Relaxed structures: amorphous Al0.5Ga0.5O0.91N0.39 on GaN

The learned potential PET-MAD made the insulator by melting and quenching. DFT then relaxed each cell, the stacks only partly.

A periodic stack with two interfaces, and hydrogen caps where the channel is cut (Al30Ga150H18N146O60), relaxed in r2SCAN:
404
Lattice="9.5674 5.5237 0 -9.5674 5.5237 0 0 0 48.0888" pbc="T T T"
Ga -1.65 2.747 0.001
Ga -0.043 0.054 0.079
Ga -0.047 5.535 0.098
Ga -4.893 8.202 0.107
Ga -1.63 8.238 0.057
Ga 3.145 5.538 0.284
N 3.133 7.415 0.515
N 3.062 1.797 0.6
N -4.788 4.594 0.637
N 4.735 4.573 0.628
N 6.34 7.301 0.605
N -0.009 7.382 0.649
N -0.06 1.897 0.696
N -1.658 4.607 0.659
N 1.564 4.605 0.658
N -3.247 7.341 0.677
N -1.619 10.081 0.67
N 1.56 10.142 0.675
Ga 3.157 1.827 2.572
Ga -0.008 1.856 2.601
Ga -7.974 4.609 2.597
Ga -4.775 4.61 2.566
Ga -1.617 4.601 2.586
Ga 1.577 4.588 2.62
Ga 4.795 4.594 2.62
Ga -3.191 7.349 2.603
Ga 0.003 7.375 2.599
Ga 3.183 7.401 2.572
Ga 6.378 7.359 2.567
Ga -1.595 10.12 2.6
N 0 0 3.237
N -4.784 2.762 3.237
N -1.595 2.762 3.237
N 1.595 2.762 3.237
N 4.784 2.762 3.237
N -6.378 5.524 3.237
N -3.189 5.524 3.237
N 0 5.524 3.237
N 3.189 5.524 3.237
N 6.378 5.524 3.237
N -1.595 8.286 3.237
N 1.595 8.286 3.237
Ga 0 0 5.194
Ga -4.784 2.762 5.194
Ga -1.595 2.762 5.194
Ga 1.595 2.762 5.194
Ga 4.784 2.762 5.194
Ga -6.378 5.524 5.194
Ga -3.189 5.524 5.194
Ga 0 5.524 5.194
Ga 3.189 5.524 5.194
Ga 6.378 5.524 5.194
Ga -1.595 8.286 5.194
Ga 1.595 8.286 5.194
N -3.189 1.841 5.835
N 0 1.841 5.835
N 3.189 1.841 5.835
N -7.973 4.603 5.835
N -4.784 4.603 5.835
N -1.595 4.603 5.835
N 1.595 4.603 5.835
N 4.784 4.603 5.835
N 7.973 4.603 5.835
N -3.189 7.365 5.835
N 0 7.365 5.835
N 3.189 7.365 5.835
Ga -3.189 1.841 7.792
Ga 0 1.841 7.792
Ga 3.189 1.841 7.792
Ga -7.973 4.603 7.792
Ga -4.784 4.603 7.792
Ga -1.595 4.603 7.792
Ga 1.595 4.603 7.792
Ga 4.784 4.603 7.792
Ga 7.973 4.603 7.792
Ga -3.189 7.365 7.792
Ga 0 7.365 7.792
Ga 3.189 7.365 7.792
N 0 0 8.432
N -4.784 2.762 8.432
N -1.595 2.762 8.432
N 1.595 2.762 8.432
N 4.784 2.762 8.432
N -6.378 5.524 8.432
N -3.189 5.524 8.432
N 0 5.524 8.432
N 3.189 5.524 8.432
N 6.378 5.524 8.432
N -1.595 8.286 8.432
N 1.595 8.286 8.432
Ga 0 0 10.389
Ga -4.784 2.762 10.389
Ga -1.595 2.762 10.389
Ga 1.595 2.762 10.389
Ga 4.784 2.762 10.389
Ga -6.378 5.524 10.389
Ga -3.189 5.524 10.389
Ga 0 5.524 10.389
Ga 3.189 5.524 10.389
Ga 6.378 5.524 10.389
Ga -1.595 8.286 10.389
Ga 1.595 8.286 10.389
N -3.189 1.841 11.029
N 0 1.841 11.029
N 3.189 1.841 11.029
N -7.973 4.603 11.029
N -4.784 4.603 11.029
N -1.595 4.603 11.029
N 1.595 4.603 11.029
N 4.784 4.603 11.029
N 7.973 4.603 11.029
N -3.189 7.365 11.029
N 0 7.365 11.029
N 3.189 7.365 11.029
H -3.189 1.841 12.049
H 0 1.841 12.049
H 3.189 1.841 12.049
H -7.973 4.603 12.049
H -1.595 4.603 12.049
H 4.784 4.603 12.049
H -3.189 7.365 12.049
H 0 7.365 12.049
H 3.189 7.365 12.049
H -3.189 1.841 16.009
H 0 1.841 16.009
H 3.189 1.841 16.009
H -7.973 4.603 16.009
H -1.595 4.603 16.009
H 4.784 4.603 16.009
H -3.189 7.365 16.009
H 0 7.365 16.009
H 3.189 7.365 16.009
N -3.189 1.841 17.029
N 0 1.841 17.029
N 3.189 1.841 17.029
N -7.973 4.603 17.029
N -4.784 4.603 17.029
N -1.595 4.603 17.029
N 1.595 4.603 17.029
N 4.784 4.603 17.029
N 7.973 4.603 17.029
N -3.189 7.365 17.029
N 0 7.365 17.029
N 3.189 7.365 17.029
Ga 0 0 17.669
Ga -4.784 2.762 17.669
Ga -1.595 2.762 17.669
Ga 1.595 2.762 17.669
Ga 4.784 2.762 17.669
Ga -6.378 5.524 17.669
Ga -3.189 5.524 17.669
Ga 0 5.524 17.669
Ga 3.189 5.524 17.669
Ga 6.378 5.524 17.669
Ga -1.595 8.286 17.669
Ga 1.595 8.286 17.669
N 0 0 19.626
N -4.784 2.762 19.626
N -1.595 2.762 19.626
N 1.595 2.762 19.626
N 4.784 2.762 19.626
N -6.378 5.524 19.626
N -3.189 5.524 19.626
N 0 5.524 19.626
N 3.189 5.524 19.626
N 6.378 5.524 19.626
N -1.595 8.286 19.626
N 1.595 8.286 19.626
Ga -3.189 1.841 20.266
Ga 0 1.841 20.266
Ga 3.189 1.841 20.266
Ga -7.973 4.603 20.266
Ga -4.784 4.603 20.266
Ga -1.595 4.603 20.266
Ga 1.595 4.603 20.266
Ga 4.784 4.603 20.266
Ga 7.973 4.603 20.266
Ga -3.189 7.365 20.266
Ga 0 7.365 20.266
Ga 3.189 7.365 20.266
N -3.189 1.841 22.223
N 0 1.841 22.223
N 3.189 1.841 22.223
N -7.973 4.603 22.223
N -4.784 4.603 22.223
N -1.595 4.603 22.223
N 1.595 4.603 22.223
N 4.784 4.603 22.223
N 7.973 4.603 22.223
N -3.189 7.365 22.223
N 0 7.365 22.223
N 3.189 7.365 22.223
Ga 0 0 22.863
Ga -4.784 2.762 22.863
Ga -1.595 2.762 22.863
Ga 1.595 2.762 22.863
Ga 4.784 2.762 22.863
Ga -6.378 5.524 22.863
Ga -3.189 5.524 22.863
Ga 0 5.524 22.863
Ga 3.189 5.524 22.863
Ga 6.378 5.524 22.863
Ga -1.595 8.286 22.863
Ga 1.595 8.286 22.863
N 0 0 24.82
N -4.784 2.762 24.82
N -1.595 2.762 24.82
N 1.595 2.762 24.82
N 4.784 2.762 24.82
N -6.378 5.524 24.82
N -3.189 5.524 24.82
N 0 5.524 24.82
N 3.189 5.524 24.82
N 6.378 5.524 24.82
N -1.595 8.286 24.82
N 1.595 8.286 24.82
Ga -4.79 4.603 25.437
Ga 4.77 4.607 25.442
Ga -6.37 7.367 25.443
Ga -3.167 1.831 25.511
Ga 0.011 1.84 25.478
Ga -7.975 4.615 25.468
Ga -1.573 4.596 25.455
Ga 1.61 4.606 25.5
Ga -3.178 7.377 25.453
Ga -0.008 7.37 25.457
Ga 3.182 7.354 25.458
Ga -1.577 10.124 25.517
N 4.749 4.615 27.342
N 0.078 1.862 27.414
N -7.933 4.647 27.402
N -4.75 4.592 27.381
N -1.512 4.6 27.407
N -6.3 7.369 27.357
N -3.12 7.369 27.403
N 0.005 7.389 27.39
N 3.186 7.363 27.395
N -3.102 1.813 27.541
N 1.651 4.615 27.471
N -1.516 10.121 27.5
Ga -3.135 5.495 27.894
Ga 1.704 2.749 28.033
Ga -6.331 5.555 28.007
Ga -4.71 8.326 28.011
Ga 1.597 8.322 27.971
Ga 4.799 8.257 27.979
Ga -1.451 2.782 28.124
Ga 6.375 5.414 28.1
Ga 0.065 5.568 28.054
Ga -1.563 8.275 28.136
Ga 0.076 0.058 28.191
Ga 3.248 5.557 28.171
O 6.028 4.484 29.631
O -4.698 7.628 29.729
O -3.084 5.265 29.77
O 4.555 8.315 29.788
O 1.286 8.528 29.793
O 2.045 2.622 29.865
O -0.89 3.082 29.949
O -6.357 5.517 29.904
O 0.299 5.914 29.87
N 0.296 0.327 30.064
N 3.373 5.688 30.124
O -1.593 7.802 30.075
Ga -3.187 6.989 30.593
Ga -4.964 4.41 30.743
Al 1.582 10.063 30.793
Ga -1.936 4.232 30.944
Ga 1.667 5.139 30.854
Al -6.074 7.385 30.858
Al 0.112 7.623 30.891
Al 0.643 2.116 30.968
Al 4.979 4.909 30.995
Ga 3.361 7.443 31.055
Ga 8.474 5.365 31.33
O 6.61 5.722 31.672
O 3.024 9.249 31.673
O 4.1 3.504 31.824
O -4.416 6.266 31.844
N -3.5 3.632 31.908
O 1.508 6.796 31.929
O 1.249 3.772 32.021
N 0.028 9.399 31.969
O -1.218 5.528 32.071
O -7.327 6.807 32.061
O -0.621 1.622 32.201
Ga 6.19 7.359 32.484
N 4.294 6.653 32.765
Ga 2.814 3.713 33.177
Ga -4.121 4.905 33.224
Ga 2.468 6.838 33.61
Ga -1.084 4.877 33.744
Al -7.164 6.424 33.786
Al 0.36 9.621 33.752
Al -0.646 1.673 33.95
N -5.71 5.281 34.227
O -8.869 5.896 34.205
N -2.522 1.544 34.264
O -0.121 3.361 34.546
N 2.432 5.097 34.519
N 1.683 8.398 34.473
N -2.788 4.691 34.584
Ga 5.133 6.335 34.58
N 3.159 2.421 34.683
O -3.158 7.567 34.721
O -0.966 9.175 34.885
O 5.249 4.56 35.167
Ga -4.942 6.792 35.178
Ga -6.311 3.745 35.285
N -0.482 6.023 35.399
Al -2.703 9.182 35.388
Ga -3.013 2.99 35.478
Al 0.858 4.645 35.455
Al -2.388 6.16 35.603
N 4.586 7.9 35.6
Ga 0.31 7.774 35.671
Al 3.476 3.905 35.836
O -3.793 6.34 36.729
O -6.606 4.661 36.828
O 1.759 4.12 36.89
N -2.804 2.72 37.311
N -2.509 9.144 37.269
O 4.272 3.14 37.382
O 0.677 8.395 37.355
Ga 4.925 7.754 37.489
Al -3.735 7.776 37.744
O 4.815 5.845 37.824
Al 6.43 5.142 38.231
Ga -0.652 9.487 38.154
Ga 2.266 9.454 38.288
Ga -1.568 2.151 38.534
O 8.001 5.799 38.487
Al 1.13 4.044 38.561
Ga 4.121 4.329 38.857
O 4.011 8.567 38.914
O 0.166 5.419 39.005
N 0.16 2.571 39.254
O -3.44 7.218 39.348
N 0.875 10.256 39.276
O -1.056 8.238 39.592
O 2.533 4.065 39.653
N 5.714 4.518 39.901
Ga 0.918 0.968 40.148
O -2.391 2.915 40.148
Al -0.074 6.758 40.113
Ga -4.294 3.027 40.406
Al -2.7 8.666 40.463
Ga -0.729 3.805 40.589
Al -3.141 6.16 40.71
Al 0.153 9.422 40.928
O -1.432 5.767 41.019
O -4.101 4.799 41.105
N 0.962 7.756 41.275
O 2.212 1.735 41.401
Ga 4.771 5.429 41.431
Al 2.25 3.548 41.462
N 4.509 7.295 41.627
O -1.554 9.442 41.623
O -9.021 5.469 41.742
O -3.333 7.551 41.773
N 0.571 4.21 41.88
O -6.481 4.399 41.992
N 3.8 4.084 42.231
Ga 2.54 8.013 42.229
Al -7.47 5.774 42.614
Al -4.923 4.9 42.683
Ga -0.405 5.479 42.812
Ga -4.775 8.204 42.966
Ga -1.761 8.617 43.241
N -5.423 6.468 43.539
Al 4.854 7.627 43.54
O -3.978 3.79 43.722
O -1.031 6.998 43.789
O 6.198 6.641 43.936
N 3.125 7.906 44.013
N -3.428 9.029 44.045
O -7.879 4.979 44.205
O -1.142 4.567 44.282
O -1.103 10.077 44.312
Al 6.832 5.237 44.588
Al 2.703 9.252 45.143
Al 0.319 10.268 45.28
Al -3.227 3.719 45.389
Ga -4.959 6.243 45.367
Al -1.549 6.265 45.388
Al -0.254 3.853 45.644
Al -3.374 8.683 45.8
N -3.231 5.522 45.987
O -4.564 2.867 46.188
O -1.746 3.041 46.244
O 1.184 3.124 46.219
O -6.211 5.138 46.23
O 1.256 8.885 46.184
O 6.345 4.877 46.309
O -4.85 7.923 46.346
O -1.859 7.89 46.305
O -0.174 0.356 46.43
O -0.228 5.538 46.365
Ga -4.767 2.775 47.975
Ga 1.488 2.755 47.96
Ga -3.228 5.524 47.959
Ga 1.48 8.374 47.985
Ga -6.412 5.451 48.069
Ga 6.383 5.465 48.068

A periodic stack with two interfaces, and hydrogen caps where the channel is cut (Al30Ga150H18N146O60), relaxed in r2SCAN:
404
Lattice="9.5674 5.5237 0 -9.5674 5.5237 0 0 0 47.1933" pbc="T T T"
Ga -0.015 0.065 0.027
Ga 4.695 2.717 0.032
Ga -3.207 5.489 0.052
Ga 6.366 5.478 0.072
Ga -1.643 8.27 0.077
Ga 3.142 5.55 0.305
N 6.384 7.354 0.543
N 3.102 1.796 0.617
N -0.012 1.905 0.636
N -1.592 4.584 0.599
N 1.553 4.614 0.644
N -0.033 7.363 0.627
N 3.117 7.398 0.643
N -4.792 4.525 0.659
N 4.733 4.591 0.679
N 7.969 4.603 0.652
N -3.244 7.355 0.679
N 1.522 10.122 0.676
Ga -3.181 1.856 2.545
Ga 3.167 1.831 2.566
Ga -0.001 1.856 2.57
Ga -4.787 4.594 2.587
Ga -1.592 4.595 2.559
Ga 1.571 4.592 2.612
Ga 4.787 4.593 2.641
Ga -3.195 7.361 2.609
Ga 0.005 7.365 2.573
Ga 3.177 7.395 2.608
Ga -1.584 10.128 2.604
Ga 1.586 10.125 2.589
N 0 0 3.237
N -4.784 2.762 3.237
N -1.595 2.762 3.237
N 1.595 2.762 3.237
N 4.784 2.762 3.237
N -6.378 5.524 3.237
N -3.189 5.524 3.237
N 0 5.524 3.237
N 3.189 5.524 3.237
N 6.378 5.524 3.237
N -1.595 8.286 3.237
N 1.595 8.286 3.237
Ga 0 0 5.194
Ga -4.784 2.762 5.194
Ga -1.595 2.762 5.194
Ga 1.595 2.762 5.194
Ga 4.784 2.762 5.194
Ga -6.378 5.524 5.194
Ga -3.189 5.524 5.194
Ga 0 5.524 5.194
Ga 3.189 5.524 5.194
Ga 6.378 5.524 5.194
Ga -1.595 8.286 5.194
Ga 1.595 8.286 5.194
N -3.189 1.841 5.835
N 0 1.841 5.835
N 3.189 1.841 5.835
N -7.973 4.603 5.835
N -4.784 4.603 5.835
N -1.595 4.603 5.835
N 1.595 4.603 5.835
N 4.784 4.603 5.835
N 7.973 4.603 5.835
N -3.189 7.365 5.835
N 0 7.365 5.835
N 3.189 7.365 5.835
Ga -3.189 1.841 7.792
Ga 0 1.841 7.792
Ga 3.189 1.841 7.792
Ga -7.973 4.603 7.792
Ga -4.784 4.603 7.792
Ga -1.595 4.603 7.792
Ga 1.595 4.603 7.792
Ga 4.784 4.603 7.792
Ga 7.973 4.603 7.792
Ga -3.189 7.365 7.792
Ga 0 7.365 7.792
Ga 3.189 7.365 7.792
N 0 0 8.432
N -4.784 2.762 8.432
N -1.595 2.762 8.432
N 1.595 2.762 8.432
N 4.784 2.762 8.432
N -6.378 5.524 8.432
N -3.189 5.524 8.432
N 0 5.524 8.432
N 3.189 5.524 8.432
N 6.378 5.524 8.432
N -1.595 8.286 8.432
N 1.595 8.286 8.432
Ga 0 0 10.389
Ga -4.784 2.762 10.389
Ga -1.595 2.762 10.389
Ga 1.595 2.762 10.389
Ga 4.784 2.762 10.389
Ga -6.378 5.524 10.389
Ga -3.189 5.524 10.389
Ga 0 5.524 10.389
Ga 3.189 5.524 10.389
Ga 6.378 5.524 10.389
Ga -1.595 8.286 10.389
Ga 1.595 8.286 10.389
N -3.189 1.841 11.029
N 0 1.841 11.029
N 3.189 1.841 11.029
N -7.973 4.603 11.029
N -4.784 4.603 11.029
N -1.595 4.603 11.029
N 1.595 4.603 11.029
N 4.784 4.603 11.029
N 7.973 4.603 11.029
N -3.189 7.365 11.029
N 0 7.365 11.029
N 3.189 7.365 11.029
H -3.189 1.841 12.049
H 0 1.841 12.049
H 3.189 1.841 12.049
H -7.973 4.603 12.049
H -1.595 4.603 12.049
H 4.784 4.603 12.049
H -3.189 7.365 12.049
H 0 7.365 12.049
H 3.189 7.365 12.049
H -3.189 1.841 16.009
H 0 1.841 16.009
H 3.189 1.841 16.009
H -7.973 4.603 16.009
H -1.595 4.603 16.009
H 4.784 4.603 16.009
H -3.189 7.365 16.009
H 0 7.365 16.009
H 3.189 7.365 16.009
N -3.189 1.841 17.029
N 0 1.841 17.029
N 3.189 1.841 17.029
N -7.973 4.603 17.029
N -4.784 4.603 17.029
N -1.595 4.603 17.029
N 1.595 4.603 17.029
N 4.784 4.603 17.029
N 7.973 4.603 17.029
N -3.189 7.365 17.029
N 0 7.365 17.029
N 3.189 7.365 17.029
Ga 0 0 17.669
Ga -4.784 2.762 17.669
Ga -1.595 2.762 17.669
Ga 1.595 2.762 17.669
Ga 4.784 2.762 17.669
Ga -6.378 5.524 17.669
Ga -3.189 5.524 17.669
Ga 0 5.524 17.669
Ga 3.189 5.524 17.669
Ga 6.378 5.524 17.669
Ga -1.595 8.286 17.669
Ga 1.595 8.286 17.669
N 0 0 19.626
N -4.784 2.762 19.626
N -1.595 2.762 19.626
N 1.595 2.762 19.626
N 4.784 2.762 19.626
N -6.378 5.524 19.626
N -3.189 5.524 19.626
N 0 5.524 19.626
N 3.189 5.524 19.626
N 6.378 5.524 19.626
N -1.595 8.286 19.626
N 1.595 8.286 19.626
Ga -3.189 1.841 20.266
Ga 0 1.841 20.266
Ga 3.189 1.841 20.266
Ga -7.973 4.603 20.266
Ga -4.784 4.603 20.266
Ga -1.595 4.603 20.266
Ga 1.595 4.603 20.266
Ga 4.784 4.603 20.266
Ga 7.973 4.603 20.266
Ga -3.189 7.365 20.266
Ga 0 7.365 20.266
Ga 3.189 7.365 20.266
N -3.189 1.841 22.223
N 0 1.841 22.223
N 3.189 1.841 22.223
N -7.973 4.603 22.223
N -4.784 4.603 22.223
N -1.595 4.603 22.223
N 1.595 4.603 22.223
N 4.784 4.603 22.223
N 7.973 4.603 22.223
N -3.189 7.365 22.223
N 0 7.365 22.223
N 3.189 7.365 22.223
Ga 0 0 22.863
Ga -4.784 2.762 22.863
Ga -1.595 2.762 22.863
Ga 1.595 2.762 22.863
Ga 4.784 2.762 22.863
Ga -6.378 5.524 22.863
Ga -3.189 5.524 22.863
Ga 0 5.524 22.863
Ga 3.189 5.524 22.863
Ga 6.378 5.524 22.863
Ga -1.595 8.286 22.863
Ga 1.595 8.286 22.863
N 0 0 24.82
N -4.784 2.762 24.82
N -1.595 2.762 24.82
N 1.595 2.762 24.82
N 4.784 2.762 24.82
N -6.378 5.524 24.82
N -3.189 5.524 24.82
N 0 5.524 24.82
N 3.189 5.524 24.82
N 6.378 5.524 24.82
N -1.595 8.286 24.82
N 1.595 8.286 24.82
Ga 1.588 4.576 25.435
Ga 4.8 4.583 25.435
Ga 7.974 4.61 25.422
Ga 3.199 7.389 25.443
Ga -3.189 1.847 25.492
Ga 0.007 1.856 25.461
Ga -7.968 4.612 25.47
Ga -4.77 4.618 25.524
Ga -1.598 4.61 25.484
Ga -6.381 7.362 25.501
Ga -3.191 7.358 25.5
Ga 0.01 7.367 25.455
N 7.974 4.644 27.321
N 0.035 1.898 27.379
N 1.654 4.529 27.399
N -7.951 4.617 27.42
N -1.538 4.628 27.448
N 4.789 4.57 27.397
N -6.361 7.333 27.443
N 0.078 7.36 27.393
N 3.252 7.386 27.427
N -3.174 1.852 27.456
N -4.707 4.643 27.505
N -3.156 7.37 27.454
Ga 3.211 5.527 27.741
Ga -0.006 0.042 27.968
Ga 0.102 5.509 28.002
Ga 6.384 5.514 28.023
Ga -1.534 8.348 27.969
Ga 1.658 8.313 28.048
Ga -1.563 2.768 28.053
Ga -6.353 5.51 28.124
Ga 1.633 2.681 28.199
Ga -4.724 2.795 28.185
Ga -3.079 5.558 28.204
Ga -4.788 8.249 28.153
O -0.397 0.372 29.701
O 6.187 5.236 29.819
O 0.658 5.643 29.792
N -1.348 8.48 29.823
O -1.516 2.962 29.9
O 1.75 8.324 29.918
O -4.907 3.029 29.958
O -6.557 5.489 29.983
N 1.579 2.591 30.142
O -2.555 5.723 30.107
N -4.798 8.159 30.056
Ga 0.13 7.426 30.416
Ga -2.939 7.668 30.625
Ga 7.879 4.788 30.725
Al -0.237 1.915 30.752
Al 1.439 4.346 30.892
Ga -6.342 7.221 30.878
Al -6.932 4.046 31.002
Al 5.009 4.438 31.001
Al -1.651 4.371 31.082
O 3.183 4.882 31.297
Al -4.286 2.897 31.586
O -0.065 3.847 31.73
N -3.058 9.143 31.86
N -1.104 0.678 32.035
O -0.458 6.887 32.024
O 1.218 9.675 32.064
O -5.557 3.986 32.229
N 5.302 6.69 32.19
O -2.838 3.804 32.298
N -6.119 6.79 32.738
Ga 3.606 6.221 32.87
Ga 6.943 6.618 33.119
Ga 0.628 7.941 33.074
Ga 0.089 10.714 33.158
Ga -4.97 5.426 33.278
Ga -2.356 8.943 33.535
N 2.199 7.179 33.552
N -0.555 9.104 33.989
Al 2.407 1.462 34.241
O 3.913 4.891 34.157
O 6.675 5.094 34.3
O 0.779 0.837 34.366
Ga -2.435 3.85 34.525
N -1.953 2.035 34.781
O 1.695 3.028 34.753
N -3.804 5.156 34.848
O -3.572 8.26 34.792
O -0.746 4.309 35.28
Al 5.193 4.333 35.268
Al 2.442 7.548 35.326
Ga -0.047 2.467 35.356
Ga 2.537 4.518 35.36
O -6.214 6.164 35.595
Al 7.243 6.008 35.746
Al -2.99 6.839 35.709
N 4.083 8.195 35.757
Ga -0.511 8.806 35.924
N -1.223 7.062 35.957
Al -5.26 4.47 36.062
O 1.378 8.836 36.139
N 1.785 5.983 36.189
O 3.883 3.546 36.299
Al -0.115 5.68 36.256
O 8.619 5.121 36.365
O 5.684 5.66 36.456
Al -5.681 7.395 36.788
O -3.993 7.013 37.126
Ga 4.83 7.2 37.167
O 0.335 2.209 37.288
Al 2.008 9.248 37.741
O -5.894 4.413 37.772
Ga -0.369 0.516 37.935
O 0.127 5.17 37.965
O -3.687 2.923 38.085
Al 1.946 5.949 38.088
O -8.356 5.171 38.423
O 3.796 6.192 38.38
O -6.024 7.184 38.48
O -1.059 8.856 38.537
O 1.57 7.716 38.629
Al 0.62 3.395 38.797
N 7.58 6.098 38.845
O 5.576 3.644 38.956
O 2.269 4.351 38.971
Al -4.214 7.256 38.984
Al 7.259 4.337 39.215
O -3.379 5.607 39.194
Ga -4.606 4.167 39.306
Al 4.07 4.676 39.297
Ga -2.38 2.306 39.386
Ga -1.506 5.229 39.404
Ga -7.196 6.184 39.488
Al 0.035 7.969 39.556
N -1.002 3.489 39.692
O 1.328 2.081 40.151
N -0.742 6.582 40.385
N -6.137 4.887 40.515
O -3.829 2.904 40.607
O -4.659 7.319 40.732
O 0.685 8.975 40.932
O -2.006 9.763 41.016
N 4.402 4.935 41.165
Ga 2.466 9.023 41.495
Ga 1.371 2.892 41.873
Ga 4.584 3.161 41.872
Ga -5.637 6.132 41.913
Ga 6.253 5.18 41.953
Ga -0.239 5.904 42
Al -0.659 9.215 42.088
Al 5.295 7.934 42.21
Ga 2.971 5.736 42.355
N 1.279 4.794 42.505
N 3.402 7.608 42.462
N 3.073 2.348 42.746
O 6.06 3.594 43.039
O -0.475 7.632 42.988
O 0.06 2.39 43.124
O -7.12 4.533 43.054
O -4.248 6.24 43.141
N 6.387 6.655 43.102
O -1.341 4.807 43.154
O -0.451 10.56 43.218
O -4.374 3.692 43.414
Ga -3.038 4.903 43.705
Al -0.937 1.183 43.964
O 3.765 5.104 44.09
Al -0.017 3.943 44.196
Al 3.481 8.883 44.182
Al 3.163 3.393 44.354
Al 5.163 6.2 44.471
Ga 1.212 10.28 44.484
Al -0.178 7.439 44.697
Al -3.288 8.923 44.74
Ga -5.068 6.321 44.823
O -1.277 2.794 45.18
N 1.32 8.45 45.174
O 1.618 3.348 45.27
N -6.385 5.078 45.336
O -0.033 5.694 45.276
O 4.447 7.624 45.343
N -4.924 8.172 45.331
O 0.059 0.424 45.409
O 6.213 5.1 45.444
O -3.386 5.527 45.435
O -1.752 8.205 45.383
Ga -1.57 2.771 47.022
Ga 1.56 2.786 47.081
Ga -0.027 5.542 47.136
Ga 4.739 8.228 47.12
Ga 1.521 8.34 47.053
Ga -6.43 5.418 47.18
